Relaxed surfaces of Pd6S (P4/mmm)

Miller indices refer to the conventional cell with roughly a = 4.0 Å, c = 6.8 Å. A slab's termination, or an adsorbate's site, needn't be the most stable one. Unless it was free, the lattice is the bulk crystal's, which may come from another functional.

A (001) slab (24 Pd and 4 S atoms), relaxed in RPBE:
28
Lattice="5.6388 0 0 0 5.6388 0 0 0 28.3706" pbc="T T F"
S 0 0 7.479
Pd 1.418 1.418 8.624
Pd 4.221 1.418 8.624
Pd 1.418 4.221 8.624
Pd 4.221 4.221 8.624
Pd 2.819 0 10.634
Pd 0 2.819 10.634
Pd 2.819 2.819 10.628
Pd 0 0 10.747
Pd 1.409 1.409 12.735
Pd 4.23 1.409 12.735
Pd 1.409 4.23 12.735
Pd 4.23 4.23 12.735
S 2.819 2.819 14.145
S 0 0 14.226
Pd 1.411 1.411 15.636
Pd 4.228 1.411 15.636
Pd 1.411 4.228 15.636
Pd 4.228 4.228 15.636
Pd 2.819 2.819 17.624
Pd 0 0 17.742
Pd 2.819 0 17.736
Pd 0 2.819 17.736
Pd 1.402 1.402 19.747
Pd 4.237 1.402 19.747
Pd 1.402 4.237 19.747
Pd 4.237 4.237 19.747
S 2.819 2.819 20.891

A (001) slab with O added as an adsorbate (1 O, 48 Pd and 8 S atoms), relaxed in RPBE with the first 30 atoms held:
57
Lattice="5.6388 5.6388 0 -5.6388 5.6388 0 0 0 28.3706" pbc="T T F"
S 0 0 6.229
S 0 5.639 6.229
Pd -1.418 1.418 7.374
Pd 1.418 1.418 7.374
Pd -4.221 4.221 7.374
Pd -1.418 4.221 7.374
Pd 1.418 4.221 7.374
Pd 4.221 4.221 7.374
Pd -1.418 7.057 7.374
Pd 1.418 7.057 7.374
Pd -2.819 2.819 9.378
Pd 0 2.819 9.384
Pd 2.819 2.819 9.378
Pd -2.819 5.639 9.384
Pd 2.819 5.639 9.384
Pd 0 8.458 9.384
Pd 0 0 9.497
Pd 0 5.639 9.497
Pd -1.409 1.409 11.485
Pd 1.409 1.409 11.485
Pd -4.23 4.23 11.485
Pd -1.409 4.23 11.485
Pd 1.409 4.23 11.485
Pd 4.23 4.23 11.485
Pd -1.409 7.047 11.485
Pd 1.409 7.047 11.485
S -2.819 2.819 12.895
S 2.819 2.819 12.895
S 0 0 12.976
S 0 5.639 12.976
Pd -1.411 1.411 14.382
Pd 1.409 1.409 14.394
Pd -4.228 4.228 14.382
Pd -1.411 4.228 14.382
Pd 1.409 4.23 14.394
Pd 4.23 4.23 14.394
Pd -1.409 7.047 14.394
Pd 1.411 7.05 14.382
Pd -2.819 2.819 16.374
Pd 2.819 2.819 16.384
Pd 0 0 16.503
Pd -0.007 2.819 16.483
Pd -2.819 5.632 16.483
Pd 0 5.639 16.503
Pd 2.819 5.646 16.483
Pd 0.007 8.458 16.483
Pd -1.404 1.404 18.492
Pd 1.407 1.407 18.511
Pd -4.234 4.234 18.492
Pd -1.404 4.234 18.492
Pd 1.407 4.232 18.511
Pd 4.232 4.232 18.511
Pd -1.407 7.046 18.511
Pd 1.404 7.043 18.492
S -2.819 2.819 19.644
S 2.819 2.819 19.648
O 2.819 2.819 21.138

A (001) slab with O added as an adsorbate (1 O, 48 Pd and 8 S atoms), relaxed in RPBE with the first 30 atoms held:
57
Lattice="5.6388 5.6388 0 -5.6388 5.6388 0 0 0 28.3706" pbc="T T F"
S 0 0 6.229
S 0 5.639 6.229
Pd -1.418 1.418 7.374
Pd 1.418 1.418 7.374
Pd -4.221 4.221 7.374
Pd -1.418 4.221 7.374
Pd 1.418 4.221 7.374
Pd 4.221 4.221 7.374
Pd -1.418 7.057 7.374
Pd 1.418 7.057 7.374
Pd -2.819 2.819 9.378
Pd 0 2.819 9.384
Pd 2.819 2.819 9.378
Pd -2.819 5.639 9.384
Pd 2.819 5.639 9.384
Pd 0 8.458 9.384
Pd 0 0 9.497
Pd 0 5.639 9.497
Pd -1.409 1.409 11.485
Pd 1.409 1.409 11.485
Pd -4.23 4.23 11.485
Pd -1.409 4.23 11.485
Pd 1.409 4.23 11.485
Pd 4.23 4.23 11.485
Pd -1.409 7.047 11.485
Pd 1.409 7.047 11.485
S -2.819 2.819 12.895
S 2.819 2.819 12.895
S 0 0 12.976
S 0 5.639 12.976
Pd -1.428 1.427 14.356
Pd 1.426 1.427 14.356
Pd -4.212 4.212 14.356
Pd -1.408 4.231 14.411
Pd 1.407 4.231 14.411
Pd 4.211 4.212 14.356
Pd -1.408 7.046 14.411
Pd 1.407 7.046 14.411
Pd -0.001 0 16.255
Pd -2.82 2.819 16.418
Pd 2.818 2.819 16.418
Pd -0.001 2.824 16.528
Pd -2.816 5.639 16.528
Pd -0.001 5.639 16.513
Pd 2.814 5.639 16.528
Pd -0.001 8.454 16.528
O 5.638 5.639 18.318
Pd -1.371 4.268 18.568
Pd 1.369 4.268 18.568
Pd -1.371 7.009 18.568
Pd 1.369 7.009 18.568
Pd 1.455 1.457 18.682
Pd 4.181 4.182 18.682
Pd 4.181 7.095 18.682
Pd 1.455 9.821 18.682
S 2.818 2.819 19.758
S 2.818 8.458 19.758

A (001) slab with OH added as an adsorbate (1 H, 1 O, 48 Pd and 8 S atoms), relaxed in RPBE with the first 30 atoms held:
58
Lattice="5.6388 5.6388 0 -5.6388 5.6388 0 0 0 28.3706" pbc="T T F"
S 0 0 6.229
S 0 5.639 6.229
Pd -1.418 1.418 7.374
Pd 1.418 1.418 7.374
Pd -4.221 4.221 7.374
Pd -1.418 4.221 7.374
Pd 1.418 4.221 7.374
Pd 4.221 4.221 7.374
Pd -1.418 7.057 7.374
Pd 1.418 7.057 7.374
Pd -2.819 2.819 9.378
Pd 0 2.819 9.384
Pd 2.819 2.819 9.378
Pd -2.819 5.639 9.384
Pd 2.819 5.639 9.384
Pd 0 8.458 9.384
Pd 0 0 9.497
Pd 0 5.639 9.497
Pd -1.409 1.409 11.485
Pd 1.409 1.409 11.485
Pd -4.23 4.23 11.485
Pd -1.409 4.23 11.485
Pd 1.409 4.23 11.485
Pd 4.23 4.23 11.485
Pd -1.409 7.047 11.485
Pd 1.409 7.047 11.485
S -2.819 2.819 12.895
S 2.819 2.819 12.895
S 0 0 12.976
S 0 5.639 12.976
Pd 1.408 1.407 14.386
Pd -4.224 4.226 14.385
Pd -1.417 4.222 14.39
Pd 1.407 4.218 14.385
Pd -1.425 7.034 14.391
Pd 4.223 7.042 14.391
Pd 1.401 7.053 14.386
Pd -1.408 9.853 14.39
Pd -2.83 2.836 16.396
Pd -2.83 8.425 16.396
Pd 0.012 2.811 16.479
Pd -5.617 5.63 16.479
Pd -2.821 5.63 16.51
Pd -0.014 5.629 16.497
Pd 2.81 5.63 16.452
Pd 0.012 8.448 16.479
Pd 4.239 4.241 18.432
Pd 4.238 7.015 18.432
Pd -1.39 4.205 18.499
Pd 1.417 4.248 18.471
Pd 1.416 7.01 18.471
Pd -1.391 7.052 18.499
Pd 1.367 1.439 18.588
Pd 1.368 9.82 18.587
S 2.865 2.89 19.646
S 2.864 8.368 19.645
O -4.364 5.629 20.182
H -5.298 5.628 20.466

A (001) slab with OH added as an adsorbate (1 H, 1 O, 48 Pd and 8 S atoms), relaxed in RPBE with the first 30 atoms held:
58
Lattice="5.6388 5.6388 0 -5.6388 5.6388 0 0 0 28.3706" pbc="T T F"
S 0 0 6.229
S 0 5.639 6.229
Pd -1.418 1.418 7.374
Pd 1.418 1.418 7.374
Pd -4.221 4.221 7.374
Pd -1.418 4.221 7.374
Pd 1.418 4.221 7.374
Pd 4.221 4.221 7.374
Pd -1.418 7.057 7.374
Pd 1.418 7.057 7.374
Pd -2.819 2.819 9.378
Pd 0 2.819 9.384
Pd 2.819 2.819 9.378
Pd -2.819 5.639 9.384
Pd 2.819 5.639 9.384
Pd 0 8.458 9.384
Pd 0 0 9.497
Pd 0 5.639 9.497
Pd -1.409 1.409 11.485
Pd 1.409 1.409 11.485
Pd -4.23 4.23 11.485
Pd -1.409 4.23 11.485
Pd 1.409 4.23 11.485
Pd 4.23 4.23 11.485
Pd -1.409 7.047 11.485
Pd 1.409 7.047 11.485
S -2.819 2.819 12.895
S 2.819 2.819 12.895
S 0 0 12.976
S 0 5.639 12.976
Pd -1.405 4.223 14.38
Pd 1.414 4.222 14.394
Pd -4.225 7.04 14.394
Pd -1.405 7.043 14.395
Pd 1.415 7.041 14.381
Pd 4.234 7.042 14.383
Pd -1.404 9.863 14.393
Pd 1.413 9.862 14.382
Pd -2.813 8.451 16.385
Pd 2.825 8.45 16.366
Pd -0.001 2.811 16.479
Pd -2.815 5.625 16.479
Pd 0.006 5.631 16.504
Pd 2.827 5.636 16.48
Pd 0.011 8.452 16.48
Pd 0.005 11.269 16.515
Pd -1.403 1.402 18.491
Pd -4.222 4.221 18.49
Pd -1.402 4.222 18.488
Pd 1.391 4.243 18.507
Pd -4.249 7.013 18.514
Pd -1.381 7.016 18.507
Pd 1.415 7.039 18.488
Pd -1.375 9.888 18.522
S -2.813 8.449 19.57
S 2.826 8.45 19.656
O -2.768 8.485 21.285
H 2.167 2.239 21.589
